Relaxed point defects in Al2Ga2C3 (R-3m)

Each is one defect in a periodic cell, named by the atoms that it adds and removes. Nearby atoms may have rearranged, and its site needn't be the most stable one. Unless it was free, the lattice is the bulk crystal's, which may come from another functional.

One C vacancy (Al18C26Ga18, charge -4), relaxed in r2SCAN:
62
Lattice="-1.6716 4.8255 -8.6301 -3.3432 3.8604 8.6301 5.0148 8.6859 0" pbc="T T T"
C 0 5.78 -5.664
C 1.657 8.664 -5.716
C 3.325 11.538 -5.681
Ga -1.688 4.804 -5.397
Ga -0.013 7.712 -5.38
Ga 1.655 10.595 -5.396
Ga 0.008 5.802 -3.318
Ga -1.658 8.705 -3.251
Ga 1.673 8.706 -3.257
Ga 3.346 11.599 -3.295
Ga 1.682 14.486 -3.291
Ga 0.01 11.596 -3.185
C -3.312 7.73 -2.958
C -1.658 4.843 -2.921
C 0.012 7.734 -2.928
C -1.663 10.632 -2.883
C 1.686 10.632 -2.872
C 0.013 13.533 -2.874
Al -0.001 1.712 -0.977
Al -1.684 4.815 -0.976
Al 1.686 4.822 -0.973
Al 0.002 7.735 -0.976
Al -3.529 7.828 -0.971
Al 3.549 7.843 -0.982
Al -1.732 10.582 -0.911
Al 1.744 10.582 -0.912
Al 0.006 13.598 -0.912
C 1.702 2.967 -0.002
C -3.302 5.721 -0.008
C 0.002 5.789 -0.035
C -1.59 8.677 -0.002
C 1.589 8.693 -0.01
C -0.003 11.582 0.027
C 3.302 11.65 -0.003
C -1.704 14.407 -0.008
Al -0.007 3.775 0.905
Al -1.745 6.789 0.904
Al 1.729 6.79 0.903
Al -3.559 9.529 0.977
Al 3.537 9.549 0.964
Al -0.004 9.635 0.965
Al -1.687 12.551 0.963
Al 1.685 12.558 0.966
Al 0.003 15.666 0.968
C -0.015 3.839 2.867
C -1.688 6.739 2.864
C 1.661 6.739 2.874
C -0.013 9.637 2.917
C 3.312 9.642 2.949
C 1.657 12.528 2.91
Ga -0.011 5.776 3.177
Ga -1.674 8.666 3.243
Ga 1.658 8.667 3.238
Ga -1.685 2.886 3.285
Ga -3.349 5.772 3.287
Ga -0.008 11.57 3.307
Ga -1.655 6.778 5.381
Ga 0.012 9.66 5.369
Ga 1.686 12.568 5.401
C -3.326 5.835 5.671
C -1.658 8.708 5.706
C -0.002 11.592 5.658

One C vacancy (Al18C26Ga18, charge +2), loosely relaxed in r2SCAN:
62
Lattice="-1.6716 4.8255 -8.6301 -3.3432 3.8604 8.6301 5.0148 8.6859 0" pbc="T T T"
C -1.669 4.825 -8.594
C 0.003 7.712 -8.608
C 1.667 8.667 -5.69
C -0.003 5.78 -5.635
C 3.335 11.557 -5.647
Ga -1.675 4.815 -5.472
Ga 1.632 10.591 -5.361
Ga -0.011 7.738 -5.349
Ga 0.038 5.816 -3.351
Ga 3.348 11.511 -3.389
Ga 1.628 14.513 -3.377
Ga -1.669 8.711 -3.288
Ga 1.698 8.687 -3.308
Ga -0.019 11.578 -3.299
C -3.317 7.726 -2.921
C -0.012 7.732 -2.916
C -1.669 10.625 -2.916
C 1.659 10.652 -2.927
C 0.021 13.496 -2.927
Al 0.012 1.935 -0.98
Al -1.666 4.833 -0.979
Al 1.68 4.818 -0.976
Al -3.335 7.727 -0.979
Al 0 7.73 -0.977
Al 3.353 7.722 -0.985
Al -1.669 10.616 -0.982
Al 1.662 10.621 -0.986
Al 0.003 13.5 -0.984
C -1.674 2.912 -0.018
C -3.331 5.783 -0.013
C -0.008 5.788 -0.027
C -1.678 8.693 0.023
C 1.677 8.698 0.016
C 0 11.581 0.009
C -1.659 14.475 0.019
Al 0.001 3.867 0.988
Al -1.666 6.755 0.988
Al 1.678 6.762 0.981
Al 3.333 9.643 0.995
Al -3.332 9.658 1.013
Al -0.005 9.662 1.001
Al -1.668 12.537 1.001
Al 1.666 12.541 0.987
Al -0.01 15.432 0.999
C -0.008 3.853 2.921
C -1.677 6.741 2.922
C 1.653 6.739 2.913
C -0.009 9.645 2.942
C 1.66 12.53 2.926
C 3.334 9.646 2.982
Ga -1.673 2.919 3.274
Ga -3.318 5.765 3.27
Ga -0.009 5.778 3.269
Ga -1.655 8.658 3.277
Ga 1.642 8.657 3.27
Ga -0.002 11.574 3.28
Ga -1.655 6.753 5.337
Ga 0.009 9.684 5.318
Ga 1.676 12.552 5.328
C -3.329 5.818 5.708
C -1.673 8.677 5.716
C 0.015 11.597 5.714

One C vacancy (Al18C26Ga18, charge -2), relaxed in r2SCAN:
62
Lattice="-1.6716 4.8255 -8.6301 -3.3432 3.8604 8.6301 5.0148 8.6859 0" pbc="T T T"
C -0.007 5.78 -5.831
C 3.331 11.573 -5.754
C 1.652 8.684 -5.71
Ga -0.006 7.669 -5.34
Ga 1.711 10.627 -5.288
Ga -1.661 4.808 -5.247
Ga -1.663 8.745 -3.305
Ga 1.682 8.691 -3.308
Ga 0.057 11.614 -3.281
Ga -0.336 5.7 -3.234
Ga 3.459 11.822 -3.086
Ga 1.994 14.524 -3.136
C -0.014 7.708 -2.972
C -3.346 7.797 -2.972
C -1.627 10.681 -2.915
C 1.748 10.669 -2.935
C 0.133 13.56 -2.936
Al -1.658 4.835 -1.077
Al -0.038 1.956 -1.03
Al 1.605 4.831 -1.02
Al -3.308 7.658 -1.043
Al -0.032 7.652 -1.03
Al 3.334 7.712 -1.002
Al -1.651 10.628 -0.982
Al 1.706 10.609 -0.982
Al 0.034 13.521 -0.985
C 1.653 2.906 -0.038
C -1.666 8.658 -0.035
C 1.658 8.656 -0.025
C 0.001 11.57 -0.004
C 0.013 5.788 0.053
C 3.34 11.511 0.078
C 1.63 14.474 0.055
Al -3.377 9.625 0.903
Al -0.029 3.833 1.002
Al -1.698 6.733 1
Al 1.671 6.75 1.006
Al 0.01 9.597 0.984
Al 3.361 9.629 0.994
Al 1.681 12.543 1.003
Al -1.701 12.58 0.98
Al -0.005 15.45 0.976
C -0.016 3.841 2.94
C -1.693 6.74 2.937
C 1.68 6.746 2.949
C -0.007 9.614 2.932
C 3.34 9.619 2.895
C 1.661 12.53 2.932
Ga -0.014 11.563 3.227
Ga -1.689 2.844 3.329
Ga -3.392 5.787 3.33
Ga 0 5.787 3.256
Ga -1.725 8.695 3.297
Ga 1.709 8.693 3.34
Ga -1.66 6.765 5.331
Ga 0.002 9.667 5.315
Ga 1.653 12.551 5.313
C -3.316 5.777 5.666
C -1.772 8.718 5.661
C -0.002 11.586 5.698
C -0.022 9.642 8.593
C 1.666 12.528 8.575

One C vacancy (Al18C26Ga18, charge +1, atomic moments summing to 0.4 μB), relaxed in r2SCAN:
62
Lattice="-1.6716 4.8255 -8.6301 -3.3432 3.8604 8.6301 5.0148 8.6859 0" pbc="T T T"
C 0 5.777 -5.692
C 1.661 8.662 -5.698
C 3.331 11.536 -5.695
Ga -1.668 4.795 -5.357
Ga -0.012 7.715 -5.357
Ga 1.643 10.589 -5.367
Ga 3.352 11.6 -3.427
Ga -0.037 5.769 -3.349
Ga -1.668 8.703 -3.284
Ga 1.693 8.689 -3.311
Ga -0.007 11.577 -3.296
Ga 1.723 14.457 -3.332
C -3.313 7.703 -2.928
C -0.014 7.708 -2.927
C -1.666 10.624 -2.914
C 1.684 10.664 -2.93
C 0.042 13.499 -2.924
Al -0.012 1.957 -0.997
Al 1.663 4.834 -0.979
Al -1.676 4.886 -0.961
Al -3.33 7.702 -0.987
Al 0 7.708 -0.983
Al 3.343 7.722 -0.99
Al -1.669 10.619 -0.979
Al 1.687 10.637 -0.987
Al 0.015 13.513 -0.979
C -0.002 0.004 0.003
C -1.668 2.912 -0.002
C 1.667 2.898 0.006
C -3.357 5.807 0.035
C 0.01 5.806 0.028
C 3.342 5.794 0.002
C -1.674 8.687 0.011
C 1.677 8.694 0.005
C 0.004 11.586 0.007
Al -0.003 3.868 0.995
Al -1.671 6.772 1.008
Al 1.67 6.764 0.996
Al -3.358 9.649 0.982
Al 3.351 9.639 0.994
Al 0.006 9.653 0.992
Al -1.674 12.55 0.991
Al 1.668 12.55 0.998
Al -0.013 15.446 0.991
C -0.011 3.846 2.93
C -1.678 6.741 2.939
C 1.658 6.742 2.932
C -0.004 9.638 2.936
C 1.666 12.522 2.935
C 3.339 9.635 2.957
Ga -1.673 2.891 3.287
Ga -3.332 5.762 3.263
Ga -0.007 5.775 3.273
Ga -1.666 8.67 3.273
Ga 1.659 8.667 3.282
Ga -0.004 11.57 3.276
Ga -1.66 6.752 5.336
Ga 0.01 9.678 5.32
Ga 1.68 12.553 5.329
C -3.347 5.829 5.693
C -1.694 8.681 5.708
C 0.014 11.595 5.705

One C vacancy (Al18C26Ga18, charge -1, atomic moments summing to 0.6 μB), loosely relaxed in r2SCAN:
62
Lattice="-1.6716 4.8255 -8.6301 -3.3432 3.8604 8.6301 5.0148 8.6859 0" pbc="T T T"
C -0.003 5.775 -5.8
C 1.652 8.673 -5.701
C 3.33 11.556 -5.744
Ga -1.664 4.805 -5.268
Ga -0.009 7.671 -5.344
Ga 1.691 10.613 -5.321
Ga -1.664 8.719 -3.299
Ga 1.683 8.683 -3.323
Ga 0.026 11.598 -3.299
Ga -0.249 5.678 -3.24
Ga 3.415 11.765 -3.249
Ga 1.915 14.457 -3.171
C -3.329 7.742 -2.957
C -0.023 7.681 -2.957
C -1.641 10.649 -2.91
C 1.723 10.672 -2.936
C 0.095 13.534 -2.931
Al -0.029 1.961 -1.028
Al 1.631 4.841 -1.001
Al -1.668 4.872 -1.02
Al -3.322 7.678 -1.024
Al -0.012 7.673 -1.009
Al 3.332 7.715 -1
Al -1.654 10.628 -0.979
Al 1.696 10.628 -0.987
Al 0.024 13.522 -0.98
C 1.658 2.91 -0.025
C 3.327 5.79 -0.022
C -1.666 8.668 -0.021
C 1.664 8.674 -0.018
C 0.004 11.583 0.004
C 3.347 11.557 0.033
C 0.021 5.807 0.066
C 1.64 14.496 0.054
Al -3.375 9.635 0.924
Al -0.015 3.847 1.003
Al -1.689 6.763 1.013
Al 1.67 6.76 1.012
Al 0.012 9.618 0.99
Al 3.36 9.642 0.982
Al -1.693 12.574 0.988
Al 1.678 12.555 1.005
Al -0.006 15.456 0.98
C -0.014 3.839 2.941
C -1.686 6.741 2.947
C -0.005 9.621 2.937
C 3.339 9.627 2.896
C 1.667 12.526 2.936
C 1.675 6.747 2.954
Ga -0.008 11.566 3.238
Ga -1.682 2.851 3.321
Ga -3.372 5.779 3.302
Ga 0 5.779 3.253
Ga -1.709 8.691 3.294
Ga 1.699 8.69 3.321
Ga -1.655 6.756 5.327
Ga 0.003 9.671 5.309
Ga 1.665 12.547 5.316
C -3.33 5.801 5.668
C -1.747 8.699 5.68
C 0.002 11.588 5.699
C 1.665 12.543 8.586

One Ga vacancy (Al18C27Ga17, charge -3), loosely relaxed in r2SCAN:
62
Lattice="-1.6716 4.8255 -8.6301 -3.3432 3.8604 8.6301 5.0148 8.6859 0" pbc="T T T"
C 0.001 5.786 -5.657
C 1.662 8.681 -5.718
C 3.323 11.559 -5.637
Ga 0.009 7.697 -5.387
Ga 1.677 10.609 -5.377
Ga -0.107 5.733 -3.526
Ga 3.341 11.719 -3.513
Ga 1.782 14.413 -3.514
Ga -1.665 8.679 -3.292
Ga 1.663 8.711 -3.293
Ga 0.018 11.602 -3.242
C 0.011 7.701 -2.954
C -3.33 7.7 -2.942
C -1.667 10.626 -2.91
C 1.705 10.644 -2.916
C 0.032 13.543 -2.915
C -1.661 4.84 -2.806
Al -0.028 1.94 -1.013
Al 1.636 4.854 -1.026
Al -3.347 7.688 -1.015
Al 0.006 7.671 -1.03
Al 3.355 7.728 -0.99
Al -1.7 10.598 -0.967
Al 1.746 10.613 -0.984
Al 0.033 13.576 -0.984
Al -1.665 4.829 -0.945
C -1.658 2.883 0.048
C 1.658 2.905 0.003
C -3.346 5.808 0.048
C 0.005 5.794 0.027
C 3.334 5.81 0
C -1.67 8.669 0
C 1.681 8.668 -0.002
C 0.005 11.586 0.01
Al 0.015 3.843 1
Al -1.677 6.78 1
Al 1.667 6.756 0.994
Al 0.016 9.641 0.975
Al 1.648 12.538 1.017
Al -1.674 12.567 0.978
Al -3.434 9.6 1.095
Al 3.431 9.603 1.126
Al 0.002 15.545 1.125
C -0.009 3.853 2.929
C -1.677 6.743 2.929
C 1.652 6.738 2.929
C -0.007 9.639 2.909
C 1.662 12.537 2.943
C 3.314 9.636 2.996
Ga -1.684 8.698 3.241
Ga -1.686 2.864 3.257
Ga -3.374 5.788 3.255
Ga -0.008 5.78 3.294
Ga 1.667 8.687 3.254
Ga -0.011 11.571 3.296
Ga -1.679 6.777 5.338
Ga 0.009 9.648 5.339
Ga 1.698 12.569 5.323
C -3.359 5.824 5.69
C -1.687 8.719 5.68
C 0.012 11.599 5.696
C 1.672 12.545 8.611

One Ga vacancy (Al18C27Ga17, charge -2, atomic moments summing to 0.6 μB), loosely relaxed in r2SCAN:
62
Lattice="-1.6716 4.8255 -8.6301 -3.3432 3.8604 8.6301 5.0148 8.6859 0" pbc="T T T"
C 0.031 5.804 -5.674
C 1.65 8.662 -5.718
C 3.33 11.565 -5.642
Ga 1.668 10.611 -5.358
Ga -0.036 7.73 -5.339
Ga -0.071 5.756 -3.471
Ga 3.348 11.721 -3.515
Ga 1.783 14.424 -3.508
Ga -1.676 8.686 -3.274
Ga 1.675 8.719 -3.276
Ga 0.017 11.598 -3.231
C 0.013 7.718 -2.956
C -3.334 7.701 -2.945
C -1.665 10.628 -2.912
C 1.71 10.653 -2.926
C 0.04 13.541 -2.927
C -1.649 4.85 -2.829
Al -0.036 1.944 -1.017
Al -1.665 4.83 -0.955
Al 1.642 4.849 -1.024
Al -3.348 7.681 -1.018
Al 0.007 7.678 -1.026
Al 3.354 7.727 -0.986
Al -1.691 10.605 -0.972
Al 1.741 10.619 -0.992
Al 0.035 13.572 -0.99
C -1.662 2.886 0.037
C 1.66 2.903 0
C -3.346 5.805 0.036
C 0.009 5.796 0.016
C 3.337 5.806 -0.006
C -1.673 8.673 0
C 1.681 8.674 -0.005
C 0.004 11.585 0.003
Al 0.008 3.851 0.992
Al -1.677 6.771 0.993
Al 1.667 6.755 0.99
Al -3.413 9.613 1.036
Al 0.015 9.642 0.97
Al 1.646 12.536 1.008
Al -1.672 12.566 0.973
Al 3.415 9.614 1.101
Al 0.001 15.53 1.108
C -0.029 3.861 2.922
C -1.682 6.718 2.923
C 1.651 6.733 2.924
C -0.024 9.634 2.911
C 1.646 12.525 2.935
C 3.324 9.644 2.987
Ga -1.697 2.874 3.263
Ga -3.377 5.772 3.258
Ga -0.007 5.78 3.305
Ga -1.68 8.639 3.293
Ga 1.67 8.665 3.28
Ga -0.02 11.565 3.306
Ga 1.695 12.568 5.331
Ga -1.681 6.761 5.354
Ga 0.021 9.654 5.355
C -3.362 5.823 5.686
C -1.673 8.711 5.674
C 0.013 11.599 5.699
C -3.341 3.864 8.622

One Al vacancy (Al17C27Ga18, charge -3), relaxed in r2SCAN:
62
Lattice="-1.6716 4.8255 -8.6301 -3.3432 3.8604 8.6301 5.0148 8.6859 0" pbc="T T T"
C -0.014 5.774 -5.814
C 1.652 8.678 -5.703
C 3.318 11.58 -5.721
Ga -0.027 7.674 -5.403
Ga 1.696 10.62 -5.314
Ga -1.667 4.827 -5.231
Ga -1.662 8.686 -3.273
Ga 1.68 8.69 -3.299
Ga 0.019 11.599 -3.29
C -1.655 4.842 -3.14
Ga -0.034 5.777 -3.075
Ga 3.348 11.642 -3.121
Ga 1.722 14.459 -3.105
C -1.663 10.631 -2.954
C -3.335 7.735 -2.92
C 0.015 7.734 -2.91
C 1.684 10.62 -2.89
C 0.001 13.533 -2.888
Al -0.041 1.951 -0.97
Al 1.654 4.864 -0.95
Al -3.346 7.678 -0.971
Al 0.024 7.687 -0.954
Al 3.346 7.721 -0.976
Al -1.655 10.626 -1.015
Al 1.718 10.622 -0.946
Al 0.024 13.55 -0.943
C 3.335 5.801 0.008
C -1.659 8.698 -0.039
C 1.674 8.674 0.005
C -0.011 11.575 -0.006
C 0.133 5.872 0.095
C 3.353 11.436 0.061
C 1.55 14.563 0.061
Al -0.135 3.934 0.879
Al -1.675 6.601 0.872
Al -3.351 9.649 0.918
Al 1.81 12.626 0.883
Al 1.688 6.771 1.045
Al -0.006 9.635 0.978
Al 3.359 9.633 1.001
Al -1.69 12.551 0.978
Al -0.008 15.471 1.005
C -0.021 3.844 2.86
C -1.687 6.731 2.856
C -0.012 9.626 2.929
C 3.332 9.619 2.902
C 1.678 12.543 2.869
C 1.672 6.749 2.992
Ga -1.72 8.671 3.218
Ga 0.01 11.581 3.192
Ga -1.678 2.848 3.259
Ga -3.379 5.799 3.255
Ga -0.015 5.773 3.263
Ga 1.692 8.696 3.319
Ga -0.002 9.667 5.33
Ga 1.682 12.56 5.341
Ga -1.675 6.777 5.362
C -3.334 5.802 5.712
C -1.66 8.706 5.725
C 0.013 11.597 5.711
C -1.659 6.764 8.592
C 1.665 12.543 8.597

One interstitial C atom (Al18C28Ga18, charge +2), loosely relaxed in r2SCAN:
64
Lattice="-1.6716 4.8255 -8.6301 -3.3432 3.8604 8.6301 5.0148 8.6859 0" pbc="T T T"
C 0.336 5.864 -5.806
C 1.653 8.832 -5.689
C 3.395 11.642 -5.74
Ga 1.662 10.754 -5.417
Ga -1.632 4.862 -5.319
Ga -0.004 7.855 -5.255
Ga -1.693 8.675 -3.265
Ga 1.671 8.781 -3.301
Ga 0.005 11.6 -3.33
Ga 3.355 11.595 -3.341
Ga 1.667 14.491 -3.324
Ga 0.02 5.815 -3.14
C -1.657 4.851 -3.012
C -3.347 7.722 -2.97
C 0.024 7.749 -3.005
C -1.639 10.604 -2.988
C 1.68 10.683 -2.951
C -0.013 13.533 -2.999
Al -1.609 10.603 -1.061
Al -0.052 1.915 -0.992
Al -1.686 4.817 -1.041
Al 1.721 4.815 -0.951
Al -3.345 7.689 -1.036
Al 0.015 7.739 -1.045
Al 3.338 7.752 -1.021
Al 1.688 10.654 -1.02
Al -0.029 13.523 -1.017
C -1.658 8.635 -0.15
C 0.015 5.789 -0.074
C 0.005 11.589 -0.062
C 1.663 14.466 -0.066
C -1.676 2.91 -0.039
C 1.655 8.721 -0.044
Al -3.25 9.692 0.847
Al -0.014 3.859 0.946
Al -1.659 6.763 0.905
Al 1.654 6.777 0.939
Al -0.071 9.694 0.882
Al 1.659 12.558 0.944
Al -0.004 15.458 0.943
Al 3.322 9.654 0.965
Al -1.66 12.322 1.039
C -1.645 10.106 2.305
C -1.682 6.658 2.819
C -0.016 3.831 2.875
C 1.599 6.809 2.878
C -0.311 9.714 2.87
C 3.331 9.667 2.905
C 1.65 12.518 2.874
Ga -1.688 2.912 3.264
Ga -3.341 5.755 3.26
Ga -0.019 5.756 3.283
Ga 1.618 8.713 3.31
Ga -0.026 11.723 3.391
Ga -1.693 8.359 3.649
Ga 1.693 12.556 5.362
Ga -0.009 9.686 5.455
Ga -1.672 6.662 5.595
C -0.011 11.62 5.641
C -3.364 5.785 5.696
C -1.66 8.649 5.71
C -3.337 3.875 8.603
C -1.668 6.747 8.553
C -0.003 9.693 8.566

One interstitial C atom (Al18C28Ga18, charge +4), loosely relaxed in r2SCAN:
64
Lattice="-1.6716 4.8255 -8.6301 -3.3432 3.8604 8.6301 5.0148 8.6859 0" pbc="T T T"
C -1.664 4.829 -8.616
C 0.008 7.737 -8.587
Ga -1.799 4.754 -5.786
C 3.328 11.534 -5.755
C -0.03 5.75 -5.734
C 1.691 8.673 -5.66
Ga 0.033 7.719 -5.582
Ga 1.654 10.626 -5.393
Ga -0.347 5.446 -3.811
Ga -1.68 8.724 -3.419
Ga 1.863 8.789 -3.409
Ga 0.006 11.594 -3.346
Ga 3.312 11.583 -3.343
Ga 1.661 14.461 -3.346
C -0.011 13.507 -2.953
C -1.768 4.775 -2.856
C -3.25 7.704 -2.942
C -1.617 10.623 -2.89
C 1.655 10.635 -2.945
C 1.586 5.298 -2.764
C 0.232 7.583 -2.782
C 0.984 6.493 -2.711
Al -0.01 1.977 -0.997
Al -1.641 4.838 -0.96
Al -3.303 7.683 -1.002
Al 3.392 7.752 -0.991
Al -1.642 10.633 -0.96
Al 1.662 10.634 -1.02
Al 0.008 13.492 -1.026
Al 1.666 4.828 -0.825
Al -0.011 7.739 -0.794
C -1.661 2.907 0.003
C -3.328 5.791 0.002
C 1.667 8.708 0.006
C 0.015 11.592 0.009
C -1.662 14.464 -0.002
C -0.012 5.788 0.101
C -1.657 8.683 0.062
Al -3.363 9.631 0.904
Al 3.272 9.715 0.942
Al 0.015 15.355 0.931
Al -0.053 3.845 1.026
Al -1.711 6.698 1.03
Al 1.73 6.793 1.002
Al 0.06 9.724 1.015
Al -1.595 12.569 1.006
Al 1.69 12.556 0.966
C 1.677 6.755 2.922
C 3.298 9.657 2.883
C 1.701 12.551 2.901
C 0.013 3.833 3
C -1.675 6.739 3.01
Ga -1.629 8.682 3.035
C 0.007 9.666 2.974
Ga 0.045 5.787 3.155
Ga -1.688 2.872 3.281
Ga -3.382 5.769 3.262
Ga 1.676 8.661 3.256
Ga 0.058 11.61 3.253
Ga -1.625 6.594 5.176
Ga 0.143 9.774 5.226
Ga 1.787 12.61 5.357
C -3.326 5.882 5.694
C 0.125 11.666 5.698

One interstitial C atom (Al18C28Ga18, charge -2), loosely relaxed in r2SCAN:
64
Lattice="-1.6716 4.8255 -8.6301 -3.3432 3.8604 8.6301 5.0148 8.6859 0" pbc="T T T"
C -0.049 5.757 -5.681
C 3.305 11.542 -5.692
C 1.558 8.684 -5.58
Ga -1.72 4.792 -5.355
Ga -0.09 7.688 -5.286
Ga 1.59 10.634 -5.209
Ga 1.698 8.642 -3.391
Ga 3.379 11.585 -3.316
Ga 1.684 14.512 -3.314
Ga -0.006 5.795 -3.246
Ga -1.687 8.73 -3.237
C 1.729 10.593 -3.022
C -0.001 13.575 -3.019
C -1.677 4.83 -2.921
C -0.014 7.732 -2.91
C -3.362 7.756 -2.931
C -1.658 10.633 -2.751
Ga 0.053 11.614 -2.736
Al 1.829 10.577 -1.078
Al 0.043 13.662 -1.072
Al -0.019 1.941 -0.98
Al -1.63 4.847 -0.993
Al 1.663 4.79 -0.986
Al -3.344 7.699 -0.979
Al -0.04 7.732 -0.987
Al 3.321 7.708 -0.939
Al -1.766 10.565 -0.788
C 0.469 11.844 -0.526
C -1.589 2.876 -0.004
C 1.535 2.886 0.032
C -0.015 5.782 -0.003
C -3.327 5.878 0.008
C -1.742 8.569 0.021
C 1.63 8.699 0.014
C 4.976 8.667 0.031
C -1.683 14.436 0.014
C -0.521 11.292 0.552
Al 1.711 12.566 0.82
Al -0.035 3.82 1.007
Al -1.726 6.75 1.008
Al 1.643 6.743 0.965
Al -3.44 9.602 1.021
Al 3.297 9.658 1.014
Al -0.016 15.402 1.015
Al -0.095 9.474 1.1
Al -1.882 12.556 1.106
Ga -0.111 11.519 2.766
C 1.602 12.499 2.785
C 1.638 6.733 2.862
C 3.294 9.628 2.938
C -0.072 3.853 2.959
C -1.707 6.691 2.96
C -0.053 9.559 3.047
Ga -1.751 2.889 3.272
Ga -3.381 5.718 3.267
Ga 0.02 5.796 3.319
Ga -1.739 8.621 3.341
Ga 1.646 8.603 3.42
Ga -0.029 9.705 5.241
Ga 1.598 12.511 5.333
Ga -1.645 6.734 5.389
C -3.325 5.769 5.699
C -1.676 8.681 5.72
C -0.021 11.576 5.795

One interstitial C atom (Al18C28Ga18, charge -4), loosely relaxed in r2SCAN:
64
Lattice="-1.6716 4.8255 -8.6301 -3.3432 3.8604 8.6301 5.0148 8.6859 0" pbc="T T T"
C -0.021 5.773 -5.704
C 3.318 11.552 -5.712
Ga -1.676 4.82 -5.543
C 1.504 8.737 -5.543
Ga -0.138 7.707 -5.264
Ga 1.619 10.652 -5.225
Ga 1.686 8.646 -3.414
Ga -0.012 5.791 -3.255
Ga 3.451 11.607 -3.331
Ga 1.735 14.559 -3.316
Ga -1.695 8.748 -3.179
C 1.815 10.578 -3.052
C 0.026 13.655 -3.043
C -1.665 4.837 -2.891
C -0.016 7.732 -2.909
C -3.365 7.791 -2.876
Ga 0.201 11.702 -2.946
C -1.55 10.685 -2.849
Al 1.866 10.587 -1.102
Al 0.05 13.679 -1.09
Al -1.764 4.774 -0.973
Al 1.582 4.766 -0.963
Al -0.083 7.682 -0.98
Al 3.271 7.675 -0.951
Al 0.029 1.878 -0.866
Al -3.386 7.785 -0.893
Al -1.136 10.832 -0.923
C 0.552 11.889 -0.76
C -1.643 2.838 0.032
C 1.417 3.014 0.043
C 3.296 5.734 0.015
C -0.049 5.774 0.017
C -3.382 5.855 0.023
C -1.692 8.448 -0.016
C 4.856 8.592 -0.024
C 1.604 8.671 0.017
Al 1.574 12.483 0.79
Al -0.105 3.845 1.014
Al -1.736 6.701 0.984
Al 1.616 6.727 0.958
Al 3.3 9.617 0.98
C -1.071 10.96 0.963
Al -0.045 15.426 0.978
Al -0.102 9.356 1.139
Al -2.78 9.996 1.059
Al -1.983 12.594 1.116
Ga -0.223 11.456 2.783
C 1.516 12.452 2.772
C -1.722 6.651 2.943
C 1.641 6.738 2.861
C 3.307 9.634 2.918
C -0.124 3.866 2.973
C -0.04 9.488 3.103
Ga -1.8 2.898 3.231
Ga -3.389 5.678 3.203
Ga 0.014 5.804 3.38
Ga -1.752 8.566 3.382
Ga 1.677 8.619 3.412
Ga -0.034 9.696 5.232
Ga 1.58 12.512 5.375
Ga -1.623 6.712 5.511
C -1.677 8.677 5.734
C -3.295 5.757 5.779
C -0.051 11.563 5.784

One interstitial C atom (Al18C28Ga18, charge +3, atomic moments summing to 0.5 μB), loosely relaxed in r2SCAN:
64
Lattice="-1.6716 4.8255 -8.6301 -3.3432 3.8604 8.6301 5.0148 8.6859 0" pbc="T T T"
C 0.006 7.735 -8.6
C 3.329 11.533 -5.753
Ga -1.783 4.758 -5.691
C -0.036 5.757 -5.737
C 1.689 8.669 -5.671
Ga 0.021 7.72 -5.532
Ga 1.653 10.621 -5.4
Ga -0.289 5.559 -3.744
Ga -1.651 8.712 -3.395
Ga 1.838 8.765 -3.415
Ga 0.013 11.597 -3.337
Ga 3.318 11.585 -3.337
Ga 1.659 14.467 -3.335
C -0.012 13.513 -2.951
C -1.753 4.788 -2.881
C 0.21 7.517 -2.867
C -3.246 7.708 -2.943
C -1.633 10.643 -2.911
C 1.659 10.624 -2.946
C 1.088 6.498 -2.486
Al -0.01 1.976 -1.006
Al -1.651 4.829 -0.973
Al -3.304 7.685 -1.006
Al 3.353 7.727 -1.014
Al -1.648 10.629 -0.98
Al 1.661 10.624 -1.018
Al 0 13.493 -1.02
Al 1.665 4.85 -0.856
Al 0.03 7.702 -0.865
C -1.666 2.898 -0.003
C -3.335 5.79 -0.001
C -5.003 8.691 -0.003
C -1.654 8.678 0.031
C 1.668 8.701 0.001
C 0.01 11.586 0.005
C -1.666 14.466 0.002
C -0.029 5.772 0.102
Al -3.362 9.642 0.914
Al 3.298 9.691 0.936
Al 0.008 15.382 0.933
Al -0.042 3.844 1.023
Al -1.7 6.714 1.017
Al 1.706 6.779 1.002
Al 0.04 9.692 0.992
Al -1.621 12.553 0.998
Al 1.692 12.557 0.965
C 1.666 6.748 2.925
C 3.301 9.655 2.879
C 1.703 12.554 2.899
C 0.006 3.84 2.986
C -1.682 6.752 2.989
Ga -1.647 8.689 3.046
C 0.004 9.662 2.954
Ga 0.018 5.787 3.194
Ga 1.674 8.662 3.247
Ga 0.061 11.606 3.248
Ga -1.682 2.875 3.283
Ga -3.369 5.776 3.274
Ga -1.641 6.736 5.21
Ga 0.115 9.754 5.222
Ga 1.796 12.622 5.358
C -3.316 5.893 5.688
C 0.13 11.662 5.675
C -1.766 9.066 5.819
